Relaxed structures: R-3c AlF3(10-14) on I-42d CdSnP2(110)

3 cells of AlF3(10-14) on 2 of CdSnP2(110), with [3-2-1-1] along [1-10]; the film is strained by −0.3% and −2.7% in the plane and +0.1% along its normal. The learned potential PET-MAD placed the film on the substrate, for up to three pairs of terminations. DFT then relaxed up to 6 Å on each side of the interface, with the rest of the substrate held and the rest of the film rigid, and the same atoms of each slab alone.

The interface (48 Al, 22 Cd, 144 F, 44 P and 22 Sn atoms), relaxed in r2SCAN+rVV10:
280
Lattice="4.8981 6.7749 0 -9.371 6.7749 0 0 0 56" pbc="T T F"
P -4.746 6.079 6.583
P 2.388 6.079 6.583
P -0.136 2.598 6.856
P -2.372 9.373 6.856
Cd -4.974 3.69 7.357
Cd 2.161 3.69 7.357
Sn -2.649 6.942 7.38
Sn 4.486 6.942 7.38
Cd -5.749 6.757 8.893
Cd 1.385 6.757 8.893
Sn -1.154 3.425 9.01
P -8.188 5.945 9.005
P -1.054 5.945 9.005
Sn -3.391 10.2 9.01
P -3.514 2.551 9.092
P -5.75 9.326 9.092
P 0.04 2.584 11.087
Sn 2.427 3.386 11.141
P -4.672 5.911 11.119
P 2.462 5.911 11.119
P -2.197 9.359 11.087
Sn 0.19 10.161 11.141
Cd -0.013 0.014 11.153
Cd -2.25 6.789 11.153
Cd -1.118 3.388 13.211
P -8.18 5.955 13.244
P -1.046 5.955 13.244
Sn -5.804 6.775 13.211
Sn 1.331 6.775 13.211
P -5.77 9.289 13.178
P 1.365 9.289 13.178
Cd -3.355 10.162 13.211
Sn 0 0 15.301
P 0.034 2.514 15.334
Cd -4.686 3.388 15.301
Cd 2.449 3.387 15.301
P -4.613 5.955 15.268
P 2.521 5.955 15.268
Sn -2.237 6.775 15.301
P -2.203 9.289 15.334
P -3.495 2.567 17.424
Sn -1.118 3.388 17.391
P -1.084 5.902 17.358
Cd -5.804 6.775 17.391
Cd 1.331 6.775 17.391
P -5.731 9.342 17.424
Sn -3.355 10.162 17.391
P -3.321 12.676 17.358
P 0.072 2.567 19.448
P -2.164 9.342 19.448
Cd 0 0 19.481
Sn -4.686 3.388 19.481
Sn 2.449 3.387 19.481
P -4.652 5.902 19.514
P 2.483 5.901 19.514
Cd -2.237 6.775 19.481
P -5.77 9.289 21.538
P 1.365 9.289 21.538
Cd -1.118 3.388 21.571
P -8.18 5.955 21.604
P -1.046 5.955 21.604
Sn -5.804 6.775 21.571
Sn 1.331 6.775 21.571
Cd -3.355 10.162 21.571
Cd 2.454 3.412 23.622
Sn -2.303 6.803 23.603
Cd 0.092 10.213 23.552
P 0.053 2.5 23.681
P -4.687 5.996 23.697
P 2.533 5.978 23.665
Sn -9.331 6.758 23.677
P -2.298 9.322 23.789
P -1.044 5.848 25.529
P -3.56 2.59 25.634
Sn -1.186 3.35 25.705
P -5.726 9.308 25.742
P -8.195 5.949 25.784
Cd 1.291 6.83 25.787
Sn -3.367 10.221 25.947
Cd -5.746 6.763 26.029
Sn 2.055 3.549 27.355
Cd -2.377 6.848 27.353
Sn -4.729 3.737 27.49
Cd 4.495 6.796 27.628
P -0.202 2.605 27.879
P -1.994 9.32 27.935
P 2.125 5.894 27.999
P -4.602 6.041 28.279
F -7.86 6.015 28.925
F -6.579 9.193 29.048
F -3.521 2.833 29.085
F -1.307 6.457 29.41
F -4.136 10.186 29.827
F 3.94 6.708 30
F -2.149 4.38 30.434
Al -2.677 9.577 30.442
Al -2.539 6.147 30.541
Al 2.38 6.119 30.504
F -3.156 7.821 30.492
F -1.852 11.193 30.527
Al -2.662 2.698 30.578
F 2.697 4.34 30.61
Al -7.469 6.033 30.562
F -7.792 7.799 30.621
F 1.734 7.79 30.556
Al -7.038 9.401 30.692
F -1.181 2.304 31.445
F 0.785 5.662 31.416
F -1.107 9.042 31.392
F -3.977 5.652 31.492
F -5.673 8.915 31.593
F -3.871 12.334 31.612
F -6.306 6.391 31.914
F -3.655 3.027 31.973
F 1.183 2.985 31.987
F -1.607 6.383 32.029
F 3.047 6.318 32.211
F -3.342 9.74 32.165
F 0.238 0.822 33.011
Al -0.254 2.525 33.008
F -5.563 4.238 32.996
F -0.741 4.231 32.959
Al -4.932 5.908 33.005
Al -0.139 5.918 32.96
F 0.384 7.62 32.982
Al -0.194 9.3 32.96
F -4.304 7.575 33.105
Al -4.787 9.292 33.099
F -5.392 10.967 33.065
Al -4.836 12.672 33.077
F -1.699 2.096 33.983
F -3.521 5.413 34.013
F 1.262 5.456 33.995
F -6.293 8.837 34.018
F -1.582 8.842 33.991
F -3.374 12.227 34.029
F 0.702 2.816 34.503
F -5.899 6.186 34.499
F -1.12 6.173 34.497
F 0.823 9.57 34.483
F 3.668 6.197 34.607
F -3.944 9.616 34.616
Al -2.633 2.353 35.521
F -2.049 4.037 35.531
F 2.707 4.037 35.531
Al -7.318 5.742 35.52
Al -2.562 5.742 35.52
Al 2.195 5.742 35.52
F -7.834 7.446 35.508
F -3.078 7.446 35.508
F 1.679 7.446 35.508
Al -7.248 9.128 35.521
Al -2.492 9.128 35.521
F -1.908 10.812 35.531
F -1.2 1.901 36.513
F -4.001 5.312 36.514
F 0.756 5.312 36.514
F -5.815 8.676 36.513
F -1.059 8.676 36.513
F -3.859 12.086 36.514
F -3.571 2.644 37.028
F 1.186 2.644 37.028
F -6.379 6.054 37.028
F -1.622 6.054 37.028
F 3.134 6.054 37.028
F -3.429 9.419 37.028
F 0.255 0.51 38.029
Al -0.257 2.215 38.019
F -0.773 3.919 38.006
Al -4.943 5.601 38.019
Al -0.187 5.601 38.019
F -4.36 7.285 38.029
F 0.397 7.285 38.029
Al -4.872 8.99 38.019
Al -0.116 8.99 38.019
F -5.388 10.694 38.006
F -0.632 10.694 38.006
Al -4.802 12.376 38.019
F -1.696 1.784 39.012
F -3.51 5.149 39.012
F 1.246 5.149 39.012
F -6.311 8.559 39.012
F -1.555 8.559 39.012
F -3.369 11.924 39.012
F 0.682 2.527 39.526
F -5.881 5.892 39.526
F -1.125 5.892 39.526
F 3.632 5.892 39.526
F -3.932 9.302 39.526
F 0.824 9.302 39.526
Al -2.639 2.074 40.517
F -2.055 3.758 40.527
F 2.701 3.758 40.527
Al -7.324 5.463 40.517
Al -2.568 5.463 40.517
Al 2.189 5.463 40.517
F -7.84 7.167 40.504
F -3.084 7.167 40.504
F 1.673 7.167 40.504
Al -7.254 8.849 40.517
Al -2.497 8.849 40.517
F -1.913 10.533 40.527
F -1.206 1.622 41.51
F -4.007 5.032 41.51
F 0.75 5.032 41.51
F -5.821 8.397 41.51
F -1.064 8.397 41.51
F -3.865 11.807 41.51
F 1.18 2.365 42.024
F -6.384 5.775 42.024
F -1.628 5.775 42.024
F 3.128 5.775 42.024
F -3.435 9.14 42.024
F 1.322 9.14 42.024
Al -0.263 1.936 43.015
F -0.779 3.639 43.002
Al -4.949 5.322 43.015
Al -0.193 5.322 43.015
F -9.122 7.006 43.026
F -4.365 7.006 43.026
F 0.391 7.006 43.026
Al -4.878 8.711 43.015
Al -0.121 8.711 43.015
F -5.394 10.415 43.002
F -0.637 10.415 43.002
Al -4.808 12.097 43.015
F -1.733 1.489 43.981
F -3.495 4.856 43.994
F 1.261 4.856 43.994
F -6.347 8.264 43.981
F -1.591 8.264 43.981
F -3.354 11.631 43.994
F 0.648 2.237 44.548
F -3.967 9.012 44.548
F 0.789 9.012 44.548
F -5.859 5.601 44.55
F -1.102 5.601 44.55
F 3.654 5.601 44.55
F -2.042 3.435 45.505
Al -2.544 5.148 45.517
Al 2.212 5.148 45.517
F -7.858 6.841 45.487
F -3.102 6.841 45.487
F 1.654 6.841 45.487
Al -7.289 8.537 45.511
Al -2.532 8.537 45.511
Al 2.224 8.537 45.511
F -6.657 10.21 45.505
F -1.901 10.21 45.505
Al -2.402 11.923 45.517
F -1.25 1.24 46.446
F -5.865 8.015 46.446
F -1.109 8.015 46.446
F -3.967 4.644 46.47
F 0.789 4.644 46.47
F -3.826 11.419 46.47
F 1.181 2.017 47.08
F -6.392 5.435 47.084
F -1.636 5.435 47.084
F 3.121 5.435 47.084
F -3.434 8.792 47.08
F 1.323 8.792 47.08
Al -0.346 1.557 47.937
F -0.797 3.283 47.875
F -9.095 6.653 47.897
F -4.338 6.653 47.897
F 0.418 6.653 47.897
Al -4.96 8.332 47.937
Al -0.204 8.332 47.937
F -5.412 10.058 47.875
F -0.655 10.058 47.875
Al -4.888 4.949 47.954
Al -0.132 4.949 47.954
Al -4.746 11.724 47.954
F -1.22 1.268 49.31
F -5.834 8.043 49.31
F -1.078 8.043 49.31
F -4.117 4.636 49.38
F 0.64 4.636 49.38
F -3.975 11.411 49.38

The strained slab of R-3c AlF3(10-14) alone (48 Al and 144 F atoms), relaxed in r2SCAN+rVV10:
192
Lattice="4.8981 6.7749 0 -9.371 6.7749 0 0 0 33.6" pbc="T T F"
F 1.313 3.038 6.796
F -3.623 3.104 6.897
F -6.383 6.403 6.858
F -1.566 6.42 6.902
F 3.233 6.456 6.942
F -3.465 9.874 6.905
Al -2.728 2.742 8.232
Al -7.253 6.119 8.23
Al -2.48 6.126 8.241
Al -7.299 9.506 8.223
Al -2.572 9.516 8.243
F -2.035 4.396 8.278
F 2.721 4.409 8.296
Al 2.286 6.136 8.254
F -7.86 7.802 8.287
F -3.098 7.807 8.265
F 1.644 7.807 8.257
F -1.888 11.17 8.296
F -1.208 2.255 9.084
F -4.012 5.658 9.088
F 0.747 5.673 9.092
F -5.795 9.027 9.091
F -1.055 9.02 9.094
F -3.878 12.432 9.093
F -3.61 3.037 9.729
F 1.135 3.037 9.697
F -6.337 6.435 9.714
F -1.586 6.439 9.735
F -3.46 9.805 9.74
F 3.163 6.45 9.757
Al -0.289 2.535 10.648
F 0.265 0.844 10.685
F -5.543 4.247 10.672
F -0.78 4.246 10.664
Al -4.917 5.921 10.657
Al -0.155 5.921 10.661
F -4.349 7.617 10.682
F 0.41 7.617 10.687
Al -4.9 9.311 10.665
Al -0.148 9.311 10.662
F -5.399 11.022 10.669
Al -4.773 12.698 10.668
F -1.724 2.081 11.625
F -3.484 5.448 11.623
F 1.277 5.447 11.626
F -6.338 8.857 11.628
F -1.587 8.865 11.628
F -3.34 12.228 11.628
F 0.666 2.825 12.17
F -5.864 6.191 12.186
F -1.097 6.186 12.192
F 3.656 6.195 12.198
F -3.963 9.599 12.195
F 0.797 9.598 12.19
F -7.843 7.45 13.143
F -3.087 7.45 13.143
F 1.67 7.45 13.143
Al -2.642 2.358 13.155
F -2.058 4.041 13.165
F 2.698 4.041 13.165
Al -7.327 5.747 13.155
Al -2.571 5.747 13.155
Al 2.186 5.747 13.155
Al -7.257 9.133 13.155
Al -2.5 9.133 13.155
F -1.916 10.816 13.165
F -1.209 1.905 14.148
F -4.01 5.316 14.148
F 0.747 5.316 14.148
F -5.824 8.68 14.148
F -1.067 8.68 14.148
F -3.868 12.091 14.148
F -3.58 2.648 14.663
F 1.177 2.648 14.663
F -6.387 6.059 14.662
F -1.631 6.058 14.662
F 3.125 6.059 14.662
F -3.438 9.423 14.663
F -0.782 3.923 15.641
F -5.397 10.698 15.641
F -0.64 10.698 15.641
F 0.246 0.514 15.664
Al -0.266 2.219 15.653
Al -4.952 5.606 15.653
Al -0.196 5.606 15.653
F -4.368 7.289 15.664
F 0.388 7.289 15.664
Al -4.881 8.995 15.653
Al -0.124 8.995 15.653
Al -4.811 12.38 15.653
F -1.705 1.789 16.646
F -3.519 5.153 16.646
F 1.237 5.153 16.646
F -6.32 8.564 16.646
F -1.564 8.564 16.646
F -3.378 11.928 16.646
F 0.674 2.531 17.16
F -5.89 5.896 17.161
F -1.133 5.896 17.161
F 3.623 5.896 17.161
F -3.941 9.306 17.16
F 0.815 9.306 17.16
F -7.849 7.171 18.139
F -3.092 7.171 18.139
F 1.664 7.171 18.139
Al -2.648 2.079 18.151
F -2.064 3.762 18.162
F 2.692 3.762 18.162
Al -7.333 5.467 18.151
Al -2.576 5.467 18.151
Al 2.18 5.467 18.151
Al -7.263 8.854 18.151
Al -2.506 8.854 18.151
F -1.922 10.537 18.162
F -1.215 1.626 19.144
F -4.015 5.037 19.144
F 0.741 5.037 19.144
F -5.83 8.401 19.144
F -1.073 8.401 19.144
F -3.874 11.812 19.144
F 1.171 2.369 19.659
F -6.393 5.779 19.658
F -1.637 5.779 19.658
F 3.12 5.779 19.658
F -3.444 9.144 19.659
F 1.313 9.144 19.659
Al -0.272 1.94 20.649
F -0.788 3.644 20.637
Al -4.958 5.326 20.649
Al -0.202 5.326 20.649
Al -4.887 8.715 20.649
Al -0.13 8.715 20.649
F -5.403 10.419 20.637
F -0.646 10.419 20.637
Al -4.816 12.101 20.649
F -9.131 7.01 20.66
F -4.374 7.01 20.66
F 0.382 7.01 20.66
F -1.741 1.493 21.616
F -3.504 4.861 21.628
F 1.252 4.861 21.628
F -6.356 8.268 21.616
F -1.6 8.268 21.616
F -3.362 11.636 21.628
F 0.639 2.241 22.182
F -5.867 5.605 22.185
F -1.111 5.605 22.185
F 3.645 5.605 22.185
F -3.976 9.016 22.182
F 0.781 9.016 22.182
F -2.051 3.44 23.14
F -7.867 6.845 23.121
F -3.111 6.845 23.121
F 1.646 6.845 23.121
Al -7.297 8.541 23.145
Al -2.541 8.541 23.145
Al 2.215 8.541 23.145
F -6.666 10.215 23.14
F -1.909 10.215 23.14
Al -2.553 5.152 23.152
Al 2.203 5.152 23.152
Al -2.411 11.927 23.152
F -1.259 1.244 24.08
F -3.976 4.649 24.105
F 0.78 4.649 24.105
F -5.874 8.02 24.08
F -1.117 8.02 24.08
F -3.834 11.424 24.105
F 1.172 2.022 24.714
F -6.401 5.439 24.719
F -1.644 5.439 24.719
F 3.112 5.439 24.719
F -3.443 8.796 24.714
F 1.314 8.796 24.714
F -0.806 3.287 25.509
F -9.103 6.657 25.531
F -4.347 6.657 25.531
F 0.409 6.657 25.531
F -5.421 10.062 25.509
F -0.664 10.062 25.509
Al -0.354 1.561 25.571
Al -4.897 4.953 25.588
Al -0.141 4.953 25.588
Al -4.969 8.336 25.571
Al -0.213 8.336 25.571
Al -4.755 11.728 25.588
F -1.228 1.272 26.945
F -5.843 8.047 26.945
F -1.087 8.047 26.945
F -4.125 4.64 27.015
F 0.631 4.64 27.015
F -3.984 11.415 27.015

The strained slab of R-3c AlF3(10-14) alone (48 Al and 144 F atoms), relaxed in r2SCAN+rVV10:
192
Lattice="4.8981 6.7749 0 -9.371 6.7749 0 0 0 34.56" pbc="T T F"
F -2.925 6.35 7.125
F -1.4 2.944 7.162
F -7.858 6.424 7.219
F 1.53 6.453 7.317
F -5.815 9.751 7.283
F -1.057 9.801 7.318
Al -2.197 2.676 8.58
F 1.982 4.365 8.608
Al -7.015 6.075 8.593
Al -2.214 6.068 8.581
Al 2.485 6.084 8.61
F 3.192 7.728 8.649
Al -6.758 9.461 8.605
Al -2.016 9.476 8.621
F -2.661 11.144 8.634
F -2.777 4.368 8.657
F -6.323 7.732 8.652
F -1.587 7.75 8.672
F 1.072 2.229 9.44
F -5.502 5.584 9.446
F 4.012 5.586 9.449
F -3.562 9.016 9.448
F -0.72 5.594 9.454
F 1.189 8.995 9.454
F -1.252 2.992 10.048
F -3.166 6.382 10.044
F -7.917 6.375 10.077
F 1.621 6.365 10.119
F -5.89 9.782 10.107
F -1.141 9.789 10.12
F -0.467 0.814 11.02
Al 0.16 2.487 11.01
F -4.03 4.186 11.04
F 0.724 4.184 11.042
Al -4.583 5.877 11.011
Al 0.171 5.877 11.03
F -5.08 7.589 11.029
F -0.331 7.589 11.034
Al -4.452 9.263 11.025
Al 0.295 9.266 11.03
F -3.891 10.96 11.046
Al -4.45 12.651 11.018
F -6.024 5.424 11.986
F -1.274 5.43 11.984
F 3.481 5.429 11.988
F -7.783 8.791 11.988
F -3.017 8.791 11.988
F 1.73 8.793 11.99
F -0.8 2.768 12.532
F -8.389 6.168 12.541
F -3.628 6.167 12.535
F 1.113 6.165 12.556
F -5.398 9.529 12.552
F -0.641 9.534 12.562
Al -2.252 2.315 13.518
F -2.768 4.019 13.506
F 1.988 4.019 13.506
Al -6.938 5.701 13.519
Al -2.182 5.701 13.519
Al 2.575 5.701 13.519
F -6.354 7.385 13.529
F -1.598 7.385 13.529
F 3.158 7.385 13.529
Al -6.867 9.09 13.518
Al -2.11 9.09 13.518
F -2.626 10.794 13.506
F 1.065 1.885 14.511
F -5.505 5.249 14.511
F -0.749 5.249 14.511
F -3.55 8.659 14.511
F 1.207 8.659 14.511
F -5.364 12.024 14.511
F -1.313 2.627 15.026
F -7.876 5.992 15.026
F -3.119 5.992 15.026
F 1.637 5.992 15.026
F -5.927 9.402 15.026
F -1.171 9.402 15.026
F -0.464 0.492 16.004
Al 0.123 2.174 16.017
F -4.05 3.858 16.027
F 0.706 3.858 16.027
Al -4.562 5.563 16.017
Al 0.194 5.563 16.017
F -5.078 7.267 16.004
F -0.322 7.267 16.004
Al -4.492 8.949 16.017
Al 0.264 8.949 16.017
F -3.908 10.633 16.027
Al -4.421 12.338 16.017
F -6.001 5.133 17.01
F -1.245 5.133 17.01
F 3.511 5.132 17.01
F -7.816 8.497 17.009
F -3.059 8.497 17.009
F 1.697 8.497 17.009
F -0.815 2.465 17.524
F -3.623 5.875 17.524
F 1.134 5.875 17.524
F -5.43 9.24 17.524
F -0.673 9.24 17.524
F -3.481 12.65 17.524
Al -2.258 2.036 18.515
F -2.774 3.74 18.502
F 1.982 3.739 18.502
Al -6.944 5.422 18.515
Al -2.188 5.422 18.515
Al 2.569 5.422 18.515
F -6.36 7.106 18.525
F -1.604 7.106 18.525
F 3.152 7.106 18.525
Al -6.873 8.811 18.515
Al -2.116 8.811 18.515
F -2.632 10.514 18.502
F 1.059 1.605 19.508
F -5.511 4.97 19.508
F -0.755 4.97 19.508
F -3.555 8.38 19.508
F 1.201 8.38 19.508
F -5.369 11.745 19.508
F -1.318 2.348 20.022
F -7.882 5.713 20.022
F -3.125 5.713 20.022
F 1.631 5.713 20.022
F -5.933 9.123 20.022
F -1.177 9.123 20.022
Al 0.117 1.895 21.013
F -4.056 3.579 21.023
F 0.701 3.579 21.023
Al -4.568 5.284 21.013
Al 0.188 5.284 21.013
F -5.084 6.987 21
F -0.328 6.987 21
F 4.429 6.987 21
Al -4.498 8.67 21.013
Al 0.258 8.67 21.013
F -3.914 10.354 21.023
Al -4.427 12.059 21.013
F -6.036 4.831 21.965
F -1.28 4.831 21.965
F 3.477 4.831 21.965
F -7.821 8.187 22.012
F -3.065 8.187 22.012
F 1.691 8.187 22.012
F -0.799 2.171 22.548
F -3.655 5.582 22.547
F 1.101 5.582 22.547
F -5.414 8.946 22.548
F -0.657 8.946 22.548
F -3.513 12.357 22.547
Al -2.243 1.709 23.524
F -2.787 3.406 23.477
F 1.969 3.406 23.477
Al -6.964 5.099 23.494
Al -2.207 5.099 23.494
Al 2.549 5.099 23.494
F -6.337 6.775 23.503
F -1.58 6.775 23.503
F 3.176 6.775 23.503
Al -6.858 8.484 23.524
Al -2.101 8.484 23.524
F -2.645 10.181 23.477
F -5.522 4.582 24.414
F -0.765 4.582 24.414
F -5.38 11.357 24.414
F -8.25 7.984 24.54
F -3.494 7.984 24.54
F 1.263 7.984 24.54
F -1.329 1.999 25.088
F -3.089 5.365 25.062
F 1.667 5.365 25.062
F -5.943 8.774 25.088
F -1.187 8.774 25.088
F -2.947 12.14 25.062
F -3.948 3.222 25.849
F 0.809 3.222 25.849
F -3.806 9.997 25.849
Al -4.616 4.878 25.9
Al 0.14 4.877 25.9
F -5.003 6.618 25.92
F -0.246 6.618 25.92
F 4.51 6.618 25.92
Al -4.474 11.652 25.9
Al 0.141 1.565 25.991
Al -4.474 8.341 25.991
Al 0.282 8.341 25.991
F -5.565 4.532 27.208
F -0.808 4.532 27.208
F -5.423 11.307 27.208
F 0.439 1.474 27.608
F -4.176 8.249 27.608
F 0.58 8.249 27.608

The interface (48 Al, 22 Cd, 144 F, 44 P and 22 Sn atoms), relaxed in r2SCAN+rVV10:
280
Lattice="4.8981 6.7749 0 -9.371 6.7749 0 0 0 56" pbc="T T F"
P -4.746 6.079 6.575
P 2.388 6.079 6.575
P -0.136 2.598 6.848
P -2.372 9.373 6.848
Cd -4.974 3.69 7.349
Cd 2.161 3.69 7.349
Sn -2.649 6.942 7.372
Sn 4.486 6.942 7.372
Cd -5.749 6.757 8.885
Cd 1.385 6.757 8.885
Sn -1.154 3.425 9.001
P -8.188 5.945 8.996
P -1.054 5.945 8.996
Sn -3.391 10.2 9.001
P -3.514 2.551 9.083
P -5.75 9.326 9.083
Cd -0.013 0.014 11.144
P 0.04 2.584 11.078
Sn 2.427 3.386 11.133
P -4.672 5.911 11.111
P 2.462 5.911 11.111
Cd -2.25 6.789 11.144
P -2.197 9.359 11.078
Sn 0.19 10.161 11.133
Cd -1.118 3.388 13.202
P -8.18 5.955 13.235
P -1.046 5.955 13.235
Sn -5.804 6.775 13.202
Sn 1.331 6.775 13.202
P -5.77 9.289 13.169
P 1.365 9.289 13.169
Cd -3.355 10.162 13.202
Sn 0 0 15.292
P 0.034 2.514 15.325
Cd -4.686 3.388 15.292
Cd 2.449 3.387 15.292
P -4.613 5.955 15.259
P 2.521 5.955 15.259
Sn -2.237 6.775 15.292
P -2.203 9.289 15.325
P -1.084 5.902 17.349
P -3.321 12.676 17.349
P -3.495 2.567 17.415
Sn -1.118 3.388 17.382
Cd -5.804 6.775 17.382
Cd 1.331 6.775 17.382
P -5.731 9.342 17.415
Sn -3.355 10.162 17.382
P 0.072 2.567 19.439
P -2.164 9.342 19.439
Cd 0 0 19.472
Sn -4.686 3.388 19.472
Sn 2.449 3.387 19.472
P -4.652 5.902 19.505
P 2.483 5.901 19.505
Cd -2.237 6.775 19.472
P -5.77 9.289 21.529
P 1.365 9.289 21.529
Cd -1.118 3.388 21.562
P -8.18 5.955 21.595
P -1.046 5.955 21.595
Sn -5.804 6.775 21.562
Sn 1.331 6.775 21.562
Cd -3.355 10.162 21.562
Cd 2.362 3.454 23.541
Sn -2.26 6.775 23.611
Sn 4.894 6.769 23.648
Cd 0.147 10.171 23.585
P -0.013 2.51 23.73
P -4.649 5.965 23.68
P 2.488 6.002 23.681
P -2.259 9.29 23.75
P -1.027 5.858 25.584
P -5.796 9.375 25.628
P 1.354 9.261 25.684
P -3.263 12.646 25.673
Sn -1.201 3.353 25.817
Cd -5.816 6.858 25.881
Sn -3.423 10.151 25.85
Cd 1.367 6.713 25.973
Sn -4.884 3.734 27.336
Sn 2.123 3.521 27.412
Cd -2.449 6.885 27.353
Cd 4.712 6.63 27.619
P -0.085 2.481 27.898
P -2.156 9.379 27.938
P 2.373 5.835 28.136
P -4.695 6.087 28.106
F -1.018 5.723 28.836
F -6.004 9.246 28.857
F -3.902 11.5 29.079
F 2.198 8.418 29.249
F -4.388 3.35 29.311
F -8.059 7.272 29.529
Al -2.931 10.663 30.228
F -6.29 4.777 30.31
Al 2.035 7.145 30.338
Al -4.482 4.779 30.363
F 0.223 7.051 30.424
Al 0.339 1.48 30.522
F -2.689 4.96 30.459
Al -1.219 5.999 30.483
F 3.863 7.137 30.51
F -4.204 9.397 30.455
F 1.65 2.763 30.567
Al -5.959 9.34 30.567
F -2.126 7.234 31.324
F -0.627 2.705 31.397
F 2.046 5.646 31.405
F -5.991 7.855 31.434
F -3.618 11.76 31.496
F -4.473 3.495 31.613
F -4.513 5.968 31.744
F -2.195 9.67 31.709
F -0.61 5.143 31.868
F 1.95 8.163 31.892
F -5.888 10.47 31.905
F -8.5 7.519 32.07
Al -2.136 8.267 32.846
Al -0.621 3.671 32.931
F 1.162 3.741 32.93
Al 2.559 4.873 32.939
Al -5.323 7.052 32.923
F -3.92 8.159 32.875
F -0.363 8.264 32.895
Al 1.082 9.331 32.939
F -2.39 3.656 32.955
F -6.728 5.972 32.969
F 3.967 5.961 32.999
Al -3.616 12.736 32.973
F -0.568 2.182 33.917
F 1.651 6.037 33.937
F -2.076 6.736 33.887
F -6.182 8.295 33.915
F -4.706 3.741 33.991
F -3.61 11.236 33.959
F -0.645 4.693 34.422
F -4.722 6.262 34.408
F 1.66 8.527 34.438
F -2.156 9.245 34.363
F -6.241 10.798 34.433
F -8.502 6.926 34.495
Al -0.028 1.389 35.434
F 1.388 2.472 35.444
F -6.492 4.73 35.444
Al -4.712 4.778 35.433
F -2.933 4.822 35.421
Al -1.519 5.906 35.434
F -0.103 6.988 35.444
Al 1.677 7.036 35.433
F 3.456 7.08 35.421
Al -6.203 9.295 35.433
F -4.424 9.339 35.421
Al -3.01 10.423 35.434
F -0.907 2.608 36.426
F 1.719 5.535 36.427
F -2.398 7.125 36.426
F -6.161 7.793 36.427
F 0.228 10.051 36.427
F -3.889 11.642 36.426
F -0.949 5.107 36.941
F -4.711 5.768 36.941
F -8.829 7.365 36.941
F 1.678 8.026 36.941
F -2.44 9.624 36.941
F -6.202 10.285 36.941
F -2.684 3.554 37.942
Al -0.904 3.602 37.932
F 0.875 3.646 37.919
Al 2.289 4.73 37.932
F 3.705 5.813 37.942
F -7.005 5.905 37.919
Al -5.591 6.989 37.932
F -4.175 8.071 37.942
Al -2.395 8.119 37.932
F -0.616 8.163 37.919
Al 0.798 9.247 37.932
Al -3.886 12.636 37.932
F -0.862 2.101 38.925
F -4.978 3.691 38.925
F 1.411 5.949 38.925
F -2.353 6.617 38.925
F -6.469 8.208 38.925
F -3.844 11.134 38.925
F -0.902 4.592 39.439
F -5.02 6.19 39.44
F -8.782 6.851 39.439
F 1.369 8.448 39.44
F -2.393 9.109 39.439
F -6.511 10.706 39.44
Al -0.291 1.296 40.43
F 1.125 2.379 40.44
Al -4.976 4.685 40.43
F -3.196 4.729 40.417
Al -1.782 5.813 40.43
F -0.366 6.895 40.44
Al 1.414 6.943 40.43
F 3.193 6.987 40.417
Al -6.467 9.201 40.43
F -4.687 9.245 40.417
Al -3.273 10.33 40.43
F -1.857 11.412 40.44
F -1.17 2.515 41.423
F 1.456 5.442 41.423
F -2.661 7.032 41.423
F -6.424 7.7 41.423
F -0.035 9.958 41.423
F -4.152 11.549 41.423
F 0.279 0.497 41.938
F -1.212 5.014 41.938
F -4.974 5.675 41.937
F 1.415 7.933 41.937
F -2.703 9.531 41.938
F -6.465 10.191 41.937
F -2.947 3.461 42.939
Al -1.167 3.509 42.928
F 0.612 3.553 42.916
Al 2.026 4.637 42.928
F 3.442 5.72 42.939
F -7.268 5.811 42.916
Al -5.854 6.896 42.928
F -4.438 7.978 42.939
Al -2.658 8.026 42.928
F -0.879 8.07 42.916
Al 0.535 9.154 42.928
Al -4.149 12.543 42.928
F -1.106 1.978 43.906
F 1.117 5.85 43.927
F -2.597 6.495 43.906
F -6.763 8.108 43.927
F -0.374 10.366 43.927
F -4.088 11.011 43.906
F 2.583 3.838 44.457
F -1.183 4.458 44.474
F -5.297 6.097 44.457
F -9.063 6.716 44.474
F 1.092 8.355 44.457
F -2.674 8.975 44.474
Al -0.585 1.16 45.438
F 0.807 2.274 45.435
Al -5.296 4.592 45.434
F -3.519 4.617 45.39
Al -2.076 5.677 45.438
F -0.684 6.791 45.435
Al 1.093 6.85 45.434
F 2.87 6.875 45.39
Al -6.787 9.109 45.434
F -5.01 9.134 45.39
Al -3.567 10.193 45.438
F -2.175 11.307 45.435
F -1.534 2.336 46.381
F 1.059 5.363 46.395
F -3.025 6.853 46.381
F -6.821 7.622 46.395
F -0.432 9.88 46.395
F -4.516 11.369 46.381
F -0.069 0.402 47.009
F -1.56 4.919 47.009
F -5.295 5.538 46.989
F 1.095 7.797 46.989
F -3.051 9.435 47.009
F -6.785 10.055 46.989
F 0.255 3.436 47.738
F -7.625 5.694 47.738
F -1.236 7.952 47.738
F -3.306 3.384 47.761
F 3.083 5.643 47.761
F -4.797 7.901 47.761
Al -1.52 3.336 47.858
Al 1.657 4.551 47.865
Al -6.223 6.809 47.865
Al -3.011 7.853 47.858
Al 0.166 9.068 47.865
Al -4.502 12.369 47.858
F -1.537 2.564 49.303
F -3.028 7.081 49.303
F -4.519 11.598 49.303
F 1.24 5.004 49.386
F -6.641 7.263 49.386
F -0.251 9.521 49.386
